Relaxed point defects in CsAuSnS3 (P4/mcc)

Each is one defect in a periodic cell, named by the atoms that it adds and removes. Nearby atoms may have rearranged, and its site needn't be the most stable one. Unless it was free, the lattice is the bulk crystal's, which may come from another functional.

One interstitial S atom (Au16Cs16S49Sn16, charge -1, atomic moments summing to 0.6 μB), loosely relaxed in r2SCAN+rVV10:
97
Lattice="8.6436 8.6436 0 -8.6436 8.6436 0 0 0 18.9299" pbc="T T T"
S 5.525 7.317 0.045
S -5.473 9.983 0.053
S 1.308 14.223 0.154
Cs -0.035 8.722 0.69
Sn -0.023 4.535 1.571
Sn -4.255 8.604 1.697
Sn 4.247 8.669 1.653
Sn -0.074 12.924 1.727
Cs 4.28 4.305 1.832
Cs 4.293 12.979 1.964
S -1.449 6.027 2.789
S 2.687 7.248 2.788
S 1.31 3.079 2.87
S -2.696 9.995 2.872
S 1.36 11.368 2.862
S 5.657 10.045 2.998
S -5.697 7.277 3.062
S -1.51 14.252 3.092
Au -4.397 10.283 4.46
Au -1.542 4.565 4.605
Au 1.469 4.594 4.642
Au 4.106 7.02 4.615
Cs 8.49 8.538 4.636
Cs 0.032 8.626 4.72
Au 1.439 12.752 4.726
Au -4.132 7.153 4.776
Au 4.188 10.078 4.788
Au -1.599 12.7 4.816
S -6.28 10.634 5.732
S -1.441 2.989 6.312
S 5.627 7 6.364
S -2.569 7.055 6.474
S 1.31 14.233 6.5
S 1.401 5.913 6.565
S 2.788 9.925 6.63
S -1.454 11.252 6.628
S -6.364 9.085 7.095
Cs 4.287 12.929 7.523
Cs -4.41 12.738 7.591
Sn -0.073 4.378 7.691
Sn 4.339 8.466 7.743
Sn -3.938 8.733 7.748
Sn -0.066 12.806 7.824
Cs 0.106 8.548 8.709
S 5.67 9.814 9.318
S 1.26 3.139 9.36
S -1.399 5.515 9.449
S -1.436 14.083 9.424
S -5.054 7.173 9.457
S 3.205 7.207 9.531
S 1.245 11.703 9.605
S -2.812 10.011 9.785
Cs -8.32 8.485 9.95
Sn -0.031 4.31 11.089
Sn 4.494 8.589 11.107
Sn -4.096 8.545 11.203
Sn -0.13 12.974 11.202
Cs -4.383 12.89 11.396
Cs 4.293 12.964 11.386
S -1.398 2.746 12.29
S 5.98 7.165 12.339
S -5.784 9.878 12.314
S 1.332 14.521 12.317
S 1.368 5.743 12.405
S 3.052 9.985 12.409
S -2.801 7.119 12.646
S -1.495 11.649 12.652
Cs 0.047 0.051 14.108
Au -1.555 4.213 14.085
Au 4.512 7.085 14.136
Au -4.377 10.105 14.146
Au 1.486 4.249 14.171
Cs 0.074 8.712 14.165
Au 4.527 10.134 14.188
Au 1.497 13.131 14.166
Au -4.407 7.07 14.317
Au -1.537 13.227 14.342
S -1.457 5.767 15.807
S 2.971 7.238 15.863
S -2.895 10.051 15.93
S 1.373 2.814 15.994
S 5.927 10.035 16.036
S 1.41 11.661 15.953
S -5.922 7.277 16.071
S -1.35 14.684 16.139
Cs -4.313 12.965 16.95
Cs -4.309 4.334 17.008
Sn -0.051 4.373 17.137
Sn 4.387 8.616 17.207
Sn -4.34 8.661 17.231
Sn 0.045 13.102 17.282
Cs 0.014 0.109 18.209
S 1.312 5.644 18.737
S 3.128 9.988 18.819
S -1.374 3.249 18.893
S -3.128 7.278 18.86
S -1.356 11.83 18.853

One interstitial Cs atom (Au16Cs17S48Sn16, charge +1), relaxed in r2SCAN+rVV10:
97
Lattice="8.6436 8.6436 0 -8.6436 8.6436 0 0 0 18.9299" pbc="T T T"
S -1.204 2.985 0.064
S 5.677 7.418 0.064
S -5.643 9.864 0.065
S 1.242 14.303 0.064
Cs 0.018 8.643 0.391
Sn 0.086 4.32 1.701
Sn -4.309 8.566 1.699
Sn 4.351 8.709 1.708
Sn -0.056 12.977 1.704
Cs -4.301 4.316 1.907
Cs -4.309 12.961 1.907
Cs -8.614 8.642 1.989
S -1.344 5.886 2.804
S 2.788 7.281 2.817
S -2.754 10 2.812
S 1.378 11.429 2.827
S 1.461 2.937 3.106
S -5.693 7.186 3.098
S 5.736 10.09 3.106
S -1.444 14.362 3.096
Cs 0.012 8.651 4.645
Au -1.514 4.509 4.66
Au 4.167 7.12 4.674
Au -4.142 10.155 4.662
Au 1.521 12.821 4.676
Au 1.543 4.481 4.824
Au -4.153 7.1 4.819
Au 4.19 10.178 4.823
Au -1.534 12.82 4.815
Cs -0.009 0.025 5.632
S -1.455 3.058 6.462
S 5.614 7.191 6.479
S -5.598 10.082 6.459
S 1.436 14.272 6.477
S 1.399 5.953 6.601
S -2.687 7.244 6.6
S 2.712 10.041 6.595
S -1.397 11.352 6.595
Cs 4.316 4.317 7.617
Cs 4.313 12.971 7.618
Sn -0.044 4.451 7.795
Sn 4.209 8.603 7.8
Sn -4.195 8.68 7.794
Sn 0.033 12.858 7.798
Cs 0.005 8.649 8.73
S 1.301 3.169 9.412
S -5.469 7.338 9.418
S 5.482 9.952 9.421
S -1.314 14.121 9.426
S -1.357 5.581 9.542
S 3.072 7.291 9.543
S -3.065 10.002 9.535
S 1.354 11.72 9.536
Cs -8.637 8.641 10.108
Sn 0.024 4.362 11.167
Sn -4.275 8.62 11.167
Sn 4.29 8.668 11.172
Sn -0.025 12.928 11.172
Cs -4.319 4.324 11.4
Cs -4.318 12.965 11.399
S -1.383 2.833 12.36
S 5.818 7.257 12.362
S -5.807 10.028 12.356
S 1.388 14.457 12.359
S 1.431 5.803 12.454
S -2.832 7.219 12.456
S 2.851 10.072 12.463
S -1.424 11.485 12.464
Cs 0.004 0.002 13.911
Au -1.495 4.251 14.196
Au 1.557 4.287 14.192
Au -4.347 7.098 14.196
Au 4.401 7.141 14.199
Au -4.388 10.148 14.191
Au 4.37 10.192 14.2
Au -1.539 13.002 14.202
Au 1.512 13.037 14.193
Cs 0.011 8.644 14.253
S 1.459 2.778 15.945
S -5.855 7.201 15.949
S -1.365 5.704 15.999
S 2.95 7.264 16.004
S -2.93 10.027 15.992
S 5.878 10.087 15.954
S 1.398 11.584 15.997
S -1.428 14.511 15.955
Cs -4.307 4.324 17.021
Cs -4.306 12.966 17.02
Sn 0.045 4.231 17.237
Sn -4.4 8.617 17.235
Sn 4.427 8.67 17.244
Sn -0.009 13.057 17.241
Cs -8.628 8.645 17.437
S 1.405 5.45 18.887
S -3.175 7.258 18.881
S 3.211 10.027 18.899
S -1.366 11.835 18.891

One interstitial Au atom (Au17Cs16S48Sn16, charge +1), relaxed in r2SCAN+rVV10:
97
Lattice="8.6436 8.6436 0 -8.6436 8.6436 0 0 0 18.9299" pbc="T T T"
S -3.104 7.301 0.033
S 3.099 9.952 0.028
S -1.318 3.106 0.071
S 1.365 14.15 0.072
Cs -4.295 12.944 1.39
Sn 0.084 4.345 1.668
Sn 4.311 8.567 1.66
Sn -4.323 8.678 1.666
Sn -0.029 12.916 1.676
Cs -4.3 4.306 2.055
S 1.535 2.917 2.936
S 2.867 7.089 2.879
S -2.878 10.142 2.897
S -1.493 14.358 2.916
S -1.319 5.79 2.952
S -5.766 7.307 2.99
S 5.74 9.931 3.003
S 1.364 11.489 2.991
Cs -0.007 8.634 4.49
Au -1.366 4.308 4.73
Au 4.275 7.016 4.736
Cs 8.628 8.642 4.712
Au 4.224 9.96 4.749
Au -4.307 10.22 4.739
Au -4.321 12.938 4.734
Au -1.588 12.922 4.75
Au 1.588 4.364 4.762
Au -4.268 7.283 4.753
Au 1.365 12.985 4.758
S -1.331 2.825 6.507
S -2.793 7.348 6.538
S 2.739 9.905 6.526
S 1.286 14.48 6.524
S 1.436 5.793 6.604
S 5.697 7.129 6.581
S -5.745 10.128 6.571
S -1.477 11.507 6.602
Cs 4.293 12.946 7.322
Sn 0.004 4.299 7.826
Sn 4.233 8.554 7.831
Sn -4.298 8.698 7.834
Sn -0.064 13.01 7.835
Cs 4.292 4.31 8.064
Cs -0.03 8.655 8.55
S -5.539 7.289 9.412
S 5.468 9.976 9.403
S 1.303 3.119 9.544
S -1.357 5.533 9.466
S 1.3 11.77 9.469
S 3.037 7.333 9.609
S -3.106 9.932 9.605
S -1.364 14.183 9.553
Cs 8.614 8.656 10.208
Sn -0.069 4.335 11.191
Sn -4.353 8.527 11.193
Sn 4.296 8.734 11.191
Sn 0.022 12.974 11.196
Cs 4.3 12.956 11.184
Cs 4.303 4.307 11.717
S -1.487 2.822 12.396
S 5.82 7.334 12.404
S -5.859 9.933 12.42
S 1.454 14.482 12.391
S 1.34 5.76 12.485
S -2.928 7.098 12.473
S 2.893 10.171 12.487
S -1.369 11.541 12.502
Cs -0.018 8.642 13.929
Au 1.403 4.228 14.222
Au -1.62 4.287 14.194
Au -4.426 6.98 14.238
Au 4.325 7.246 14.176
Cs 8.624 8.636 14.183
Au -4.352 10.008 14.185
Au 4.404 10.274 14.242
Au 1.611 13.009 14.181
Au -1.416 13.062 14.246
S 2.813 7.33 15.932
S -2.826 9.919 15.93
S 1.456 11.506 15.946
S 1.313 2.742 16.001
S -1.439 5.771 15.971
S -5.867 7.176 16.049
S 5.858 10.071 16.041
S -1.3 14.529 16.039
Cs -4.316 12.95 16.638
Cs 4.335 12.947 17.138
Sn -0.056 4.275 17.233
Sn -4.318 8.571 17.231
Sn 4.313 8.677 17.228
Sn 0.088 12.988 17.24
Cs -0.001 8.622 17.941
Cs 0.003 17.269 18.187
S 1.337 5.521 18.837
S 5.519 7.297 18.868
S -5.518 9.96 18.871
S -1.282 11.729 18.852

One interstitial Sn atom (Au16Cs16S48Sn17, charge +2), loosely relaxed in r2SCAN+rVV10:
97
Lattice="8.6436 8.6436 0 -8.6436 8.6436 0 0 0 18.9299" pbc="T T T"
S -1.374 3.223 0.007
S 5.528 7.351 0.039
S -5.334 9.882 0.038
S 1.235 14.17 0.128
Sn -3.854 8.638 1.532
Sn -0.054 4.588 1.554
Cs 4.229 4.358 1.678
Sn 4.196 8.651 1.664
Sn -0.12 12.826 1.692
Cs 4.277 12.92 1.898
S 2.59 7.221 2.701
S -2.481 10.184 2.742
S 1.306 3.07 2.895
S -1.45 6.005 2.873
S 1.352 11.378 2.893
S -5.272 7.318 3.027
S 5.561 10.036 3.047
S -1.595 14.126 3.069
Sn -6.261 9.542 4.23
Au -1.53 4.506 4.639
Au 3.872 7.01 4.617
Au 1.542 4.447 4.748
Cs 0.111 8.628 4.734
Au -3.7 10.478 4.699
Au 1.382 12.849 4.68
Au -3.807 7.184 4.811
Au 4.062 10.095 4.813
Au -1.693 12.616 4.84
Cs 7.83 8.32 4.938
S -1.427 2.954 6.358
S 1.246 14.362 6.425
S 5.267 7.001 6.463
S -5.198 10.225 6.541
S 1.456 5.807 6.615
S 2.621 10.054 6.631
S -2.463 7.257 6.676
S -1.493 11.278 6.727
Cs 4.266 12.986 7.404
Sn -0.064 4.346 7.747
Sn 4.067 8.569 7.809
Sn -0.046 12.888 7.796
Sn -3.93 8.65 7.924
Cs 4.279 4.341 8.06
S -5.435 7.368 9.348
S 5.485 9.9 9.329
S 1.231 3.068 9.415
S -1.414 5.492 9.462
S 1.344 11.755 9.474
S -1.339 14.137 9.475
S 3.071 7.268 9.641
S -3.032 10.018 9.717
Cs 0.027 8.6 10.218
Cs -0.006 17.242 10.243
Sn -0.092 4.248 11.122
Sn -4.355 8.58 11.232
Sn 4.376 8.686 11.166
Cs 4.3 12.939 11.244
Sn 0.03 12.973 11.165
Cs 4.306 4.327 11.751
S -1.479 2.737 12.362
S 1.277 5.732 12.413
S 5.894 7.302 12.399
S -5.91 9.959 12.405
S 1.438 14.505 12.357
S -2.909 7.141 12.48
S 2.915 10.085 12.455
S -1.328 11.505 12.482
Au -1.622 4.245 14.125
Cs 0.05 8.632 14.15
Au 1.401 4.246 14.188
Au -4.414 7.031 14.243
Au 4.413 7.218 14.187
Au -4.39 10.079 14.157
Au 4.425 10.225 14.215
Au -1.444 13.035 14.226
Au 1.563 13.06 14.173
Cs -0.002 17.271 14.213
S -1.474 5.786 15.858
S 2.905 7.32 15.947
S -2.833 10.019 15.873
S 1.331 2.779 15.987
S -5.869 7.221 16.046
S 5.91 10.078 16.001
S 1.394 11.576 15.951
S -1.381 14.543 15.995
Cs 4.305 4.323 16.826
Cs 4.303 12.947 17.008
Sn -0.076 4.33 17.146
Sn -4.254 8.586 17.15
Sn 4.398 8.686 17.234
Sn -0.002 13.037 17.245
Cs 0.122 8.762 18.049
Cs 0.038 0.078 18.222
S 1.315 5.606 18.737
S -2.914 7.221 18.75
S -1.409 11.766 18.814
S 3.165 10.059 18.862

One interstitial Sn atom (Au16Cs16S48Sn17, charge +1, atomic moments summing to 0.6 μB), loosely relaxed in r2SCAN+rVV10:
97
Lattice="8.6436 8.6436 0 -8.6436 8.6436 0 0 0 18.9299" pbc="T T T"
S -1.425 3.226 0.007
S 5.534 7.349 0.041
S -5.326 9.867 0.073
S 1.261 14.181 0.124
Sn -0.076 4.55 1.623
Sn -3.836 8.59 1.561
Sn 4.194 8.649 1.658
Sn -0.1 12.838 1.697
Cs 4.237 4.287 1.755
Cs 4.284 12.928 1.859
S 2.609 7.21 2.702
S -2.392 10.091 2.722
S 1.356 3.002 2.9
S -1.51 6.039 2.876
S 1.38 11.416 2.919
S -5.267 7.259 3.018
S 5.536 10.07 3.024
S -1.581 14.166 3.027
Sn -6.36 9.385 4.289
Au -1.57 4.522 4.63
Au 3.873 7.016 4.623
Au -3.7 10.36 4.618
Au 1.54 4.406 4.74
Au 1.417 12.914 4.689
Au -3.83 7.143 4.833
Cs 0.106 8.621 4.759
Au 4.058 10.112 4.807
Au -1.673 12.699 4.829
Cs 7.685 8.312 4.951
S -1.447 2.953 6.339
S 1.284 14.425 6.438
S 5.22 6.98 6.501
S -5.126 10.277 6.499
S 1.448 5.791 6.593
S 2.628 10.079 6.633
S -2.482 7.246 6.699
S -1.457 11.364 6.709
Cs 4.27 13.001 7.407
Sn -0.064 4.329 7.72
Sn 4.056 8.586 7.815
Sn 0 12.924 7.792
Sn -3.961 8.675 7.887
Cs 4.286 4.338 8.064
S -5.45 7.368 9.334
S 5.491 9.922 9.318
S 1.243 3.042 9.377
S -1.39 5.472 9.455
S 1.374 11.781 9.491
S -1.317 14.154 9.481
S 3.058 7.301 9.65
S -3.048 10.019 9.7
Cs 0.002 8.618 10.189
Cs 0.002 17.239 10.201
Sn -0.063 4.221 11.101
Sn -4.368 8.583 11.206
Sn 4.376 8.718 11.164
Sn 0.043 12.988 11.171
Cs 4.32 12.957 11.227
Cs 4.327 4.328 11.723
S -1.46 2.717 12.335
S 1.3 5.702 12.399
S 5.888 7.319 12.384
S -5.908 9.974 12.387
S 1.454 14.513 12.366
S -2.914 7.159 12.465
S 2.917 10.118 12.452
S -1.317 11.524 12.49
Au -1.613 4.216 14.103
Au -4.402 10.102 14.148
Au 1.405 4.24 14.195
Au -4.408 7.047 14.238
Au 4.409 7.214 14.168
Cs 0.048 8.619 14.152
Au 4.411 10.243 14.222
Au -1.449 13.049 14.234
Au 1.575 13.06 14.173
Cs 0.006 17.274 14.227
S -1.484 5.755 15.833
S 2.916 7.299 15.933
S -2.853 10.037 15.868
S 1.396 11.58 15.948
S 1.318 2.792 16.006
S -5.857 7.241 16.042
S 5.892 10.076 16.003
S -1.39 14.545 16.008
Cs 4.291 4.322 16.889
Cs 4.294 12.956 17.025
Sn -0.103 4.329 17.184
Sn -4.256 8.601 17.173
Sn 4.394 8.672 17.231
Sn 0.009 13.049 17.248
Cs 0.1 8.734 18.086
Cs 0.054 0.111 18.324
S -2.926 7.196 18.727
S 1.286 5.588 18.758
S -1.379 11.772 18.817
S 3.156 10.045 18.857

S in place of one Cs atom (Au16Cs15S49Sn16, charge +1), relaxed in r2SCAN+rVV10:
96
Lattice="8.6436 8.6436 0 -8.6436 8.6436 0 0 0 18.9299" pbc="T T T"
S -5.602 9.918 0.002
S -1.339 11.681 0.022
S -1.047 3.135 0.137
S -3.064 7.369 0.087
S 3.198 9.62 0.148
S 1.263 14.165 0.051
Sn 0.2 4.657 1.57
Sn 4.677 8.325 1.595
Sn -4.326 8.723 1.724
Sn -0.124 12.969 1.707
Cs 4.39 12.866 2.024
S 3.881 4.665 2.32
S 2.146 3.68 2.935
S -3.124 10.393 2.946
S -1.684 14.368 2.877
S -1.288 5.881 2.956
S 3.44 6.607 3.039
S -5.692 7.19 2.961
S 5.867 9.833 2.987
S 1.352 11.618 3.022
Cs 0.096 17.137 4.528
Au -1.288 4.299 4.637
Cs -0.232 8.867 4.55
Au 4.279 9.83 4.66
Au -4.241 7.185 4.757
Au -4.504 10.254 4.796
Au -1.727 13.006 4.755
Au 1.365 13.102 4.789
Au 1.665 4.756 4.924
Au 4.75 6.83 4.925
S -1.272 2.82 6.412
S 2.797 9.812 6.431
S -2.828 7.307 6.583
S -5.923 10.006 6.608
S -1.526 11.57 6.57
S 1.274 14.533 6.607
S 1.239 6.018 6.782
S 5.967 7.263 6.819
Cs 4.25 12.902 7.358
Cs 4.21 4.326 7.703
Sn -4.375 8.649 7.839
Sn -0.079 4.326 7.862
Sn 4.286 8.61 7.882
Sn -0.119 13.028 7.85
Cs 8.624 8.649 8.779
Cs -0.097 8.665 8.773
S 1.248 3.131 9.539
S -1.486 5.469 9.501
S -5.545 7.287 9.515
S -3.197 10.01 9.516
S 5.449 10.055 9.485
S 1.27 11.782 9.46
S 3.07 7.353 9.593
S -1.403 14.178 9.596
Sn -0.129 4.315 11.218
Sn -4.345 8.627 11.209
Sn 4.325 8.707 11.238
Sn -0.038 12.931 11.223
Cs 4.247 12.982 11.292
Cs 4.279 4.339 11.484
S 1.314 5.794 12.415
S -2.865 7.192 12.425
S 5.833 7.263 12.4
S -1.46 11.44 12.436
S -1.529 2.839 12.475
S -5.797 10.047 12.469
S 2.887 10.111 12.527
S 1.402 14.369 12.48
Cs -0.014 8.636 13.985
Cs 0.016 17.254 13.979
Au 1.493 4.312 14.182
Au -4.319 7.071 14.223
Au 4.367 7.079 14.177
Au -4.312 10.141 14.244
Au -1.561 12.909 14.223
Au -1.606 4.317 14.253
Au 4.38 10.177 14.294
Au 1.519 12.891 14.255
S 2.882 7.109 15.949
S 1.461 2.834 15.963
S -1.441 5.783 16.04
S -5.776 7.175 16.021
S -2.837 10.004 16.021
S 1.394 11.433 16.049
S -1.429 14.394 15.99
S 5.843 9.993 16.081
Cs 4.304 12.905 17.129
Sn 0.079 4.342 17.188
Sn 4.387 8.466 17.211
Sn -4.317 8.602 17.284
Sn -0.031 12.927 17.279
Cs -4.29 12.847 17.354
Cs -8.569 8.616 17.872
Cs -0.015 8.713 17.889
S 1.435 5.742 18.75
S 5.76 7.097 18.779

S in place of one Cs atom (Au16Cs15S49Sn16, charge -1), loosely relaxed in r2SCAN+rVV10:
96
Lattice="8.6436 8.6436 0 -8.6436 8.6436 0 0 0 18.9299" pbc="T T T"
S 5.54 7.459 0.032
S -1.2 3.003 0.128
S -5.718 9.884 0.093
S 1.218 14.304 0.07
Cs -0.117 8.643 0.531
Sn 4.079 8.733 1.543
Sn -0.061 12.907 1.636
Sn 0.113 4.408 1.668
Sn -4.357 8.603 1.689
Cs 4.351 4.371 1.783
Cs -4.327 4.366 1.851
Cs 8.521 8.705 2.334
S 2.508 7.274 2.631
S -1.362 5.908 2.83
S -2.802 10.051 2.813
S 1.371 11.335 2.75
S 5.375 10.075 3.013
S 1.537 3.118 3.1
S -5.668 7.2 3.115
S -1.437 14.218 3.08
Au 3.901 7.061 4.491
Au 1.571 12.724 4.605
Au -1.368 4.527 4.696
Cs -0.076 8.664 4.67
Au -4.163 10.144 4.69
Au 1.67 4.682 4.808
Au -4.114 7.108 4.824
Au 3.923 10.093 4.808
Au -1.471 12.717 4.83
S 6.91 8.391 5.713
S 5.498 7.07 6.187
S 1.551 14.241 6.359
S -1.154 3.043 6.459
S -5.623 10.002 6.482
S -2.657 7.208 6.629
S 1.53 6.082 6.659
S 2.549 9.983 6.66
S -1.305 11.328 6.674
Cs 4.457 12.825 7.495
Cs -4.242 12.881 7.602
Sn 0.109 4.519 7.829
Sn 4.028 8.432 7.759
Sn -4.196 8.618 7.814
Sn 0.163 12.897 7.757
Cs -8.43 8.741 8.43
Cs -0.002 8.712 8.862
S 5.512 9.73 9.238
S -1.191 14.213 9.347
S -5.433 7.232 9.43
S 1.437 3.24 9.462
S 1.45 11.789 9.537
S -1.278 5.585 9.565
S 3.037 7.151 9.609
S -3.111 9.958 9.573
Sn 4.391 8.574 11.113
Sn 0.073 13.062 11.137
Sn 0.083 4.344 11.206
Sn -4.348 8.573 11.199
Cs -4.249 4.292 11.351
Cs -4.277 12.915 11.456
S -1.335 2.787 12.329
S 5.924 7.21 12.329
S -5.864 10.001 12.367
S 2.942 10.018 12.356
S -1.312 11.569 12.394
S 1.492 14.542 12.362
S 1.468 5.779 12.527
S -2.874 7.207 12.498
Au 4.447 7.113 14.116
Au 4.409 10.18 14.142
Au -1.497 4.206 14.16
Au -4.404 7.075 14.236
Cs 8.635 8.648 14.181
Cs -0.006 8.679 14.24
Au -4.435 10.126 14.19
Au -1.493 13.053 14.167
Au 1.56 13.087 14.165
Au 1.561 4.236 14.253
S 2.944 7.243 15.875
S 5.868 10.104 15.94
S -1.448 14.542 15.943
S 1.445 2.709 15.995
S -1.381 5.646 15.972
S -5.929 7.181 15.981
S -2.997 9.997 16.003
S 1.384 11.624 15.951
Cs -4.321 4.324 17.007
Cs 4.324 4.33 16.95
Sn 4.388 8.668 17.142
Sn 0.008 4.159 17.237
Sn -0.002 13.123 17.207
Sn -4.527 8.64 17.252
S 3.011 10.023 18.689
S 1.357 5.518 18.793
S -1.37 11.815 18.796
S -3.236 7.287 18.868

S in place of one Cs atom (Au16Cs15S49Sn16, charge -3), loosely relaxed in r2SCAN+rVV10:
96
Lattice="8.6436 8.6436 0 -8.6436 8.6436 0 0 0 18.9299" pbc="T T T"
S -1.269 2.964 0.126
S 5.607 7.506 0.174
Cs 0.005 8.592 0.589
Sn 0.023 12.845 1.448
Sn -4.319 8.677 1.58
Sn 0.069 4.311 1.683
Sn 4.203 8.807 1.732
Cs -4.29 4.398 1.794
Cs 4.37 4.462 1.873
S 1.447 11.284 2.575
S -2.732 10.081 2.703
S -1.343 5.89 2.816
S 2.624 7.382 2.841
S -1.264 14.204 2.88
S 1.539 3.006 3.039
S -5.649 7.256 2.96
S 5.399 10.186 3.287
Au 1.667 12.741 4.39
Au 4.275 7.109 4.519
Cs -8.537 8.709 4.51
Au -4.118 10.28 4.56
Au -1.39 12.647 4.622
Au -1.426 4.498 4.675
Au -4.162 7.208 4.731
Cs -0.06 8.67 4.663
Au 1.624 4.541 4.777
Au 3.712 10.395 4.897
S 6.267 6.666 5.611
S 1.558 14.196 6.204
S -5.617 10.278 6.327
S -1.297 2.987 6.422
S -1.41 11.268 6.497
S 1.477 5.959 6.609
S -2.758 7.345 6.572
S 2.2 10.449 6.679
S 6.522 8.056 7.104
Cs 4.535 4.553 7.547
Sn 3.988 8.506 7.47
Sn 0.484 12.452 7.509
Cs -4.199 4.346 7.551
Sn -4.297 8.817 7.683
Sn 0.095 4.378 7.772
Cs -0.06 8.623 8.77
S -0.995 13.921 9.091
S -5.598 7.446 9.268
S 5.144 10.074 9.339
S 1.433 3.078 9.383
S -3.156 10.078 9.462
S -1.236 5.467 9.552
S 2.928 7.193 9.65
S 1.574 11.586 9.604
Cs 8.341 8.587 9.983
Sn -4.436 8.698 11.045
Sn 4.145 8.711 11.042
Sn 0.083 12.905 10.98
Sn 0.153 4.219 11.158
Cs -4.217 13.052 11.333
Cs -4.266 4.28 11.411
S 1.36 14.539 12.225
S -1.303 2.706 12.315
S -2.948 7.314 12.312
S 5.806 7.419 12.277
S -5.956 10.087 12.273
S -1.347 11.479 12.305
S 2.826 10.082 12.546
S 1.497 5.619 12.558
Au 1.513 13.087 14.028
Au -1.457 4.121 14.148
Au -4.408 7.161 14.103
Au 4.433 7.209 14.139
Au -4.506 10.215 14.079
Au -1.538 12.962 14.07
Cs -0.015 8.583 14.16
Au 4.393 10.202 14.249
Au 1.579 4.085 14.287
Cs -0.046 17.223 14.257
S -3 10.07 15.836
S 1.417 11.563 15.776
S -1.366 5.583 15.944
S -5.871 7.229 15.895
S -1.491 14.442 15.854
S 3.013 7.279 15.977
S 5.915 10.108 16.007
S 1.425 2.615 16.07
Cs 4.284 12.986 16.93
Cs 4.303 4.331 17.003
Sn 0.002 13.011 17.054
Sn -4.471 8.706 17.152
Sn -0.026 4.095 17.263
Sn 4.461 8.688 17.276
S -1.34 11.707 18.658
S 1.337 5.437 18.826
S -3.177 7.352 18.761
S 3.126 10.066 18.815
S 1.284 14.209 18.771
S -5.644 9.968 18.906

S in place of one Cs atom (Au16Cs15S49Sn16, charge -2, atomic moments summing to 0.6 μB), loosely relaxed in r2SCAN+rVV10:
96
Lattice="8.6436 8.6436 0 -8.6436 8.6436 0 0 0 18.9299" pbc="T T T"
S 5.634 7.416 0.025
S -1.238 2.96 0.086
Cs 0.047 8.562 0.608
Sn 0.067 12.811 1.502
Sn 0.097 4.296 1.65
Sn -4.326 8.65 1.576
Sn 4.324 8.711 1.65
Cs -4.252 13.024 1.773
Cs -4.264 4.338 1.887
S -2.753 10.044 2.738
S 1.473 11.287 2.719
S -1.31 5.878 2.793
S 2.745 7.327 2.822
S -5.671 7.224 2.943
S -1.293 14.184 2.863
S 1.566 3.02 3.038
S 5.66 10.072 3.093
Au 4.421 7.011 4.434
Cs -8.537 8.698 4.451
Cs -0.038 8.646 4.64
Au -4.168 10.252 4.57
Au -1.442 12.646 4.608
Au 1.571 12.718 4.557
Au -1.406 4.49 4.652
Au -4.196 7.193 4.722
Au 1.635 4.57 4.76
Au 4.068 10.146 4.78
S 6.293 6.622 5.715
S -5.684 10.24 6.324
S 1.455 14.27 6.285
S -1.29 2.995 6.414
S 2.523 10.18 6.497
S -1.382 11.32 6.523
S 1.462 6.002 6.582
S -2.796 7.347 6.564
S 6.421 8.172 7.072
Cs -4.262 4.317 7.46
Cs 4.417 4.495 7.545
Sn 0.097 12.853 7.646
Sn 0.081 4.417 7.747
Sn 3.988 8.53 7.701
Sn -4.353 8.793 7.683
Cs -0.098 8.683 8.699
S -5.634 7.436 9.293
S -1.247 14.081 9.316
S 1.43 3.156 9.378
S -3.205 10.084 9.442
S 5.094 10.099 9.421
S 1.43 11.733 9.407
S -1.267 5.516 9.502
S 2.872 7.249 9.717
Cs 8.351 8.72 10.014
Sn 0.112 4.29 11.135
Sn -4.447 8.699 11.054
Sn 0.049 12.916 11.051
Sn 4.114 8.734 11.161
Cs -4.285 4.327 11.368
Cs 4.394 4.393 11.401
S 1.365 14.524 12.25
S -1.318 2.748 12.29
S -2.932 7.321 12.291
S 5.799 7.425 12.305
S -5.958 10.084 12.294
S -1.348 11.433 12.31
S 1.454 5.703 12.518
S 2.747 10.15 12.544
Au 1.547 13.065 14.049
Au -1.472 4.146 14.132
Au -4.378 7.145 14.092
Au 4.402 7.219 14.145
Au -4.486 10.195 14.087
Au -1.497 12.906 14.093
Au 1.563 4.164 14.24
Cs -0.045 8.572 14.207
Au 4.329 10.26 14.236
Cs -0.037 17.235 14.303
S -2.976 10.061 15.841
S 1.472 11.544 15.799
S -1.371 5.596 15.936
S -5.834 7.199 15.889
S -1.424 14.394 15.866
S 1.455 2.668 16.004
S 2.955 7.285 15.953
S 5.879 10.123 15.958
Cs 4.329 4.341 16.949
Cs -4.321 4.34 17.007
Sn -4.44 8.682 17.148
Sn 0.056 12.973 17.099
Sn -0.003 4.114 17.232
Sn 4.443 8.68 17.217
S -1.283 11.669 18.705
S 1.37 5.433 18.804
S -3.152 7.342 18.775
S 3.168 10.03 18.835
S 1.337 14.16 18.827
S -5.63 9.947 18.889
